Relaxed structures from a DFT study of these cases:
- dicarbonyl(cyclopentadienyl)(ethyl)ruthenium adsorbed on β-Si3N4(0001) with 6.0 OH and 6.0 NH per nm²
- the reaction O-H* + RuCpEt(CO)2 → O-Ru(C5H5)(CO)2* + C2H6 (RuCpEt(CO)2 = dicarbonyl(cyclopentadienyl)(ethyl)ruthenium) on β-Si3N4(0001) with 6.0 OH and 6.0 NH per nm²
- the reaction O-H* + RuCpEt(CO)2 → O-RuEt(CO)2* + CpH (RuCpEt(CO)2 = dicarbonyl(cyclopentadienyl)(ethyl)ruthenium) on β-Si3N4(0001) with 6.0 OH and 6.0 NH per nm²
- the reaction RuCpEt(CO)2 → Ru(C5H5)Et(CO)* + CO (RuCpEt(CO)2 = dicarbonyl(cyclopentadienyl)(ethyl)ruthenium) on β-Si3N4(0001) with 6.0 OH and 6.0 NH per nm²

They can include metastable forms and reference structures, such as a clean host or a free molecule. Learned potentials proposed many of the starting structures, and made any amorphous part.

A slab (C4H40N60O11RuSi45), relaxed in r2SCAN+rVV10 with the first 60 atoms held:
161
Lattice="13.1581 0 0 -6.5791 11.3953 0 0 0 30" pbc="T T F"
H 10.907 0.976 6
H 6.859 1.361 6
H 1.971 1.461 6
H 4.328 4.775 6
H 0.28 5.159 6
H 8.55 5.26 6
H -2.251 8.573 6
H 6.859 8.958 6
H 1.971 9.058 6
H 4.546 1.866 6.36
H -0.657 2.727 6.36
H 9.268 3.005 6.359
H -2.033 5.664 6.36
H 5.922 6.525 6.36
H 2.69 6.803 6.359
H 4.546 9.463 6.36
H -0.657 10.323 6.36
H -3.89 10.602 6.359
N 8.772 0 7.197
Si 10.487 0.212 7.197
Si 7.731 1.378 7.197
Si 1.52 2.207 7.197
N -0.203 2.392 7.197
N 4.609 2.426 7.197
N 8.752 2.779 7.197
N 2.193 3.798 7.197
Si 3.908 4.011 7.197
Si 1.152 5.177 7.197
Si 8.099 6.006 7.197
N -1.97 6.225 7.197
N 6.376 6.19 7.197
N 2.173 6.577 7.197
N -4.386 7.597 7.197
Si -2.672 7.809 7.197
Si 7.731 8.975 7.197
Si 1.52 9.804 7.197
N -0.203 9.989 7.197
N 4.609 10.023 7.197
N -4.406 10.375 7.197
N 4.386 0 8.649
N 10.985 1.02 8.649
N 1.97 1.372 8.649
N 6.782 1.406 8.649
Si 5.059 1.591 8.649
Si -1.152 2.42 8.649
Si 9.251 3.586 8.649
N -2.193 3.798 8.649
N 4.406 4.818 8.649
N 0.203 5.205 8.649
N 8.549 5.171 8.649
Si -1.52 5.39 8.649
Si 5.427 6.218 8.649
Si 2.672 7.384 8.649
N 4.386 7.597 8.649
N -2.173 8.617 8.649
N 1.97 8.969 8.649
N 6.782 9.003 8.649
Si 5.059 9.188 8.649
Si -1.152 10.017 8.649
Si -3.908 11.183 8.649
N 8.772 0 10.124
Si 10.494 0.199 10.099
Si 7.74 1.392 10.098
Si 1.509 2.212 10.101
N -0.219 2.397 10.102
N 4.615 2.412 10.097
N 8.77 2.789 10.1
N 2.193 3.803 10.116
Si 3.913 3.998 10.096
Si 1.159 5.19 10.097
Si 8.085 6.006 10.1
N -1.967 6.206 10.1
N 6.358 6.191 10.1
N 2.184 6.592 10.1
N -4.384 7.594 10.12
Si -2.665 7.796 10.101
Si 7.739 8.982 10.097
Si 1.502 9.807 10.099
N -0.223 9.995 10.102
N 4.612 10.004 10.1
N -4.399 10.387 10.097
N 1.959 1.39 11.549
N 6.799 1.433 11.55
N 4.418 4.792 11.549
N 0.218 5.229 11.548
N 6.791 8.988 11.541
N 11.001 0.991 11.553
Si 5.076 1.584 11.556
Si -1.156 2.403 11.569
Si 9.25 3.602 11.564
N 8.519 5.168 11.551
Si -1.504 5.39 11.567
Si 5.415 6.204 11.563
Si 2.661 7.405 11.563
N -2.163 8.589 11.553
N 1.939 8.975 11.552
Si 5.078 9.176 11.558
Si -1.174 10.003 11.565
Si -3.923 11.202 11.56
N 4.382 0.003 11.654
N -2.187 3.797 11.668
N 4.381 7.592 11.662
N -4.434 10.313 12.913
Si 10.471 0.215 13.017
Si 7.733 1.36 13.016
Si 1.552 2.195 13.036
N -0.162 2.415 12.987
N 4.565 2.437 12.971
N 8.768 2.727 12.969
Si 3.886 4.018 13.008
Si 1.153 5.159 13.009
Si 8.113 6.006 13.021
N -2.019 6.249 12.968
N 6.406 6.208 12.976
N 2.176 6.537 12.972
Si -2.7 7.832 13.028
Si 7.728 8.95 13.009
Si 1.53 9.815 13.019
N -0.172 10.023 12.969
N 4.562 10.031 12.965
N 2.19 3.802 13.132
N 8.771 -0.001 13.159
N 8.763 7.586 13.154
H 4.042 1.813 13.59
H 9.54 2.633 13.63
H -0.452 3.167 13.614
H -2.477 5.627 13.634
H 2.95 6.441 13.629
H 6.107 6.93 13.632
H 4.096 9.408 13.625
H -0.485 10.731 13.632
H -3.971 10.599 13.765
H 5.977 1.968 14.123
H 11.85 1.443 14.156
H 8.451 4.219 14.239
H 5.264 5.193 14.235
H 1.862 8.029 14.233
H 6.022 9.574 14.217
O 10.957 1.081 14.312
O 2.119 1.355 14.289
O 6.723 1.361 14.303
O 4.351 4.87 14.325
O 0.177 5.116 14.318
O 8.629 5.17 14.324
H -0.557 5.748 14.251
O -2.217 8.664 14.345
O 6.754 8.943 14.324
H -1.304 8.978 14.251
O 2.046 8.979 14.323
H 4.834 1.314 16.12
Ru 1.55 1.169 16.197
H 3.236 3.131 16.17
H 3.472 0.258 16.268
C 0.113 2.274 16.35
O -0.769 2.995 16.494
C 3.973 1.139 16.768
C 3.063 2.338 16.897
H 4.296 0.741 17.728
C 1.127 0.582 17.902
H 2.961 2.734 17.902
O 0.865 0.206 18.956

A slab (C9H46N60O11RuSi45), relaxed in r2SCAN+rVV10 with the first 60 atoms held:
172
Lattice="13.1581 0 0 -6.5791 11.3953 0 0 0 30" pbc="T T F"
H 10.907 0.976 6
H 6.859 1.361 6
H 1.971 1.461 6
H 4.328 4.775 6
H 0.28 5.159 6
H 8.55 5.26 6
H -2.251 8.573 6
H 6.859 8.958 6
H 1.971 9.058 6
H 4.546 1.866 6.36
H -0.657 2.727 6.36
H 9.269 3.005 6.359
H -2.033 5.664 6.36
H 5.922 6.525 6.36
H 2.689 6.803 6.359
H 4.546 9.463 6.36
H -0.657 10.323 6.36
H -3.89 10.602 6.359
N 8.772 0 7.197
Si 10.487 0.212 7.197
Si 7.731 1.379 7.197
Si 1.52 2.207 7.197
N -0.203 2.392 7.197
N 4.609 2.426 7.197
N 8.752 2.779 7.197
N 2.193 3.798 7.197
Si 3.908 4.011 7.197
Si 1.152 5.177 7.197
Si 8.099 6.006 7.197
N -1.97 6.225 7.197
N 6.376 6.191 7.197
N 2.173 6.577 7.197
N -4.386 7.597 7.197
Si -2.672 7.809 7.197
Si 7.731 8.975 7.197
Si 1.52 9.804 7.197
N -0.203 9.989 7.197
N 4.609 10.023 7.197
N -4.406 10.375 7.197
N 4.386 0 8.649
N 10.985 1.02 8.649
N 1.97 1.372 8.649
N 6.783 1.406 8.649
Si 5.059 1.591 8.649
Si -1.152 2.42 8.649
Si 9.251 3.586 8.649
N -2.193 3.799 8.649
N 4.406 4.818 8.649
N 0.203 5.205 8.649
N 8.549 5.171 8.649
Si -1.52 5.389 8.649
Si 5.427 6.218 8.649
Si 2.672 7.384 8.649
N 4.386 7.597 8.649
N -2.173 8.617 8.649
N 1.97 8.969 8.649
N 6.782 9.003 8.649
Si 5.059 9.188 8.649
Si -1.152 10.017 8.649
Si -3.908 11.183 8.649
N 8.769 -0.001 10.113
Si 10.489 0.199 10.098
Si 7.738 1.39 10.098
Si 1.505 2.21 10.095
N -0.22 2.392 10.098
N 4.615 2.409 10.1
N 8.763 2.791 10.098
N 2.193 3.8 10.117
Si 3.914 3.997 10.098
Si 1.162 5.19 10.098
Si 8.084 6.008 10.097
N -1.966 6.205 10.099
N 6.359 6.198 10.099
N 2.189 6.59 10.1
N -4.385 7.597 10.123
Si -2.664 7.794 10.098
Si 7.741 8.988 10.098
Si 1.503 9.806 10.097
N -0.223 9.993 10.102
N 4.615 10.007 10.103
N -4.392 10.388 10.101
N 1.955 1.383 11.542
N 6.798 1.431 11.55
N 4.419 4.794 11.549
N 0.222 5.231 11.548
N 8.523 5.172 11.548
N 1.94 8.973 11.549
N 10.984 0.996 11.55
Si 5.077 1.589 11.566
Si -1.162 2.396 11.565
Si 9.248 3.601 11.56
Si -1.498 5.375 11.557
Si 5.413 6.206 11.561
Si 2.664 7.405 11.565
N -2.16 8.588 11.552
N 6.803 9.024 11.552
Si 5.082 9.19 11.568
Si -1.166 10.003 11.566
Si -3.913 11.206 11.563
N 4.386 0 11.66
N 10.967 3.791 11.654
N 4.387 7.602 11.668
N -0.153 2.403 12.944
Si 10.467 0.227 13.019
Si 7.733 1.363 13.014
Si 1.539 2.229 13.005
N 4.571 2.444 12.973
N 8.761 2.738 12.969
Si 3.895 4.019 13.018
Si 1.148 5.157 13.019
Si 8.116 6.013 13.011
N -2.017 6.225 12.961
N 6.414 6.219 12.967
N 2.177 6.535 12.97
Si -2.679 7.805 13.012
Si 7.738 8.954 13.016
Si 1.53 9.818 13.014
N -0.175 10.015 12.978
N 4.582 10.051 12.983
N -4.4 10.331 12.971
N 8.768 0 13.118
N 2.199 3.808 13.142
N -4.38 7.593 13.156
H 4.122 1.821 13.646
H 9.528 2.654 13.635
H -2.476 5.601 13.623
H 2.951 6.435 13.628
H 6.111 6.94 13.622
H 4.103 9.429 13.636
H -3.636 10.261 13.642
H -0.485 10.724 13.645
H -0.538 2.951 13.708
H 1.875 0.463 14.235
H 5.276 5.201 14.232
H -0.558 5.768 14.237
H 1.88 8.035 14.226
H -1.305 8.998 14.228
H 6.031 9.549 14.246
O 10.852 1.098 14.343
O 6.783 1.319 14.335
O 2.071 1.41 14.308
H 6.029 1.925 14.293
H 8.444 4.239 14.255
O 4.359 4.893 14.319
O 0.176 5.139 14.329
O 8.631 5.19 14.327
O -2.2 8.633 14.331
O 6.745 8.893 14.315
O 2.062 8.986 14.315
H 11.757 1.055 14.668
O -2.241 11.384 15.498
H -4.024 7.53 15.938
O -0.064 0.217 16.054
C -3.058 10.958 16.198
C -5.717 11.126 16.553
C -4.192 7.932 16.924
H 6.755 8.086 17.02
H 3.203 2.029 17.299
Ru -4.32 10.204 17.314
C 7.71 8.223 17.502
H -2.12 8.196 17.73
H 1.509 2.068 17.756
C -3.185 8.292 17.875
C 2.513 1.851 18.126
C 2.625 0.441 18.672
C 7.923 8.758 18.811
H 2.74 2.589 18.904
C -3.829 8.784 19.037
H 3.627 0.268 19.071
H 1.91 0.287 19.485
H 7.159 9.06 19.51
H -3.339 9.151 19.925
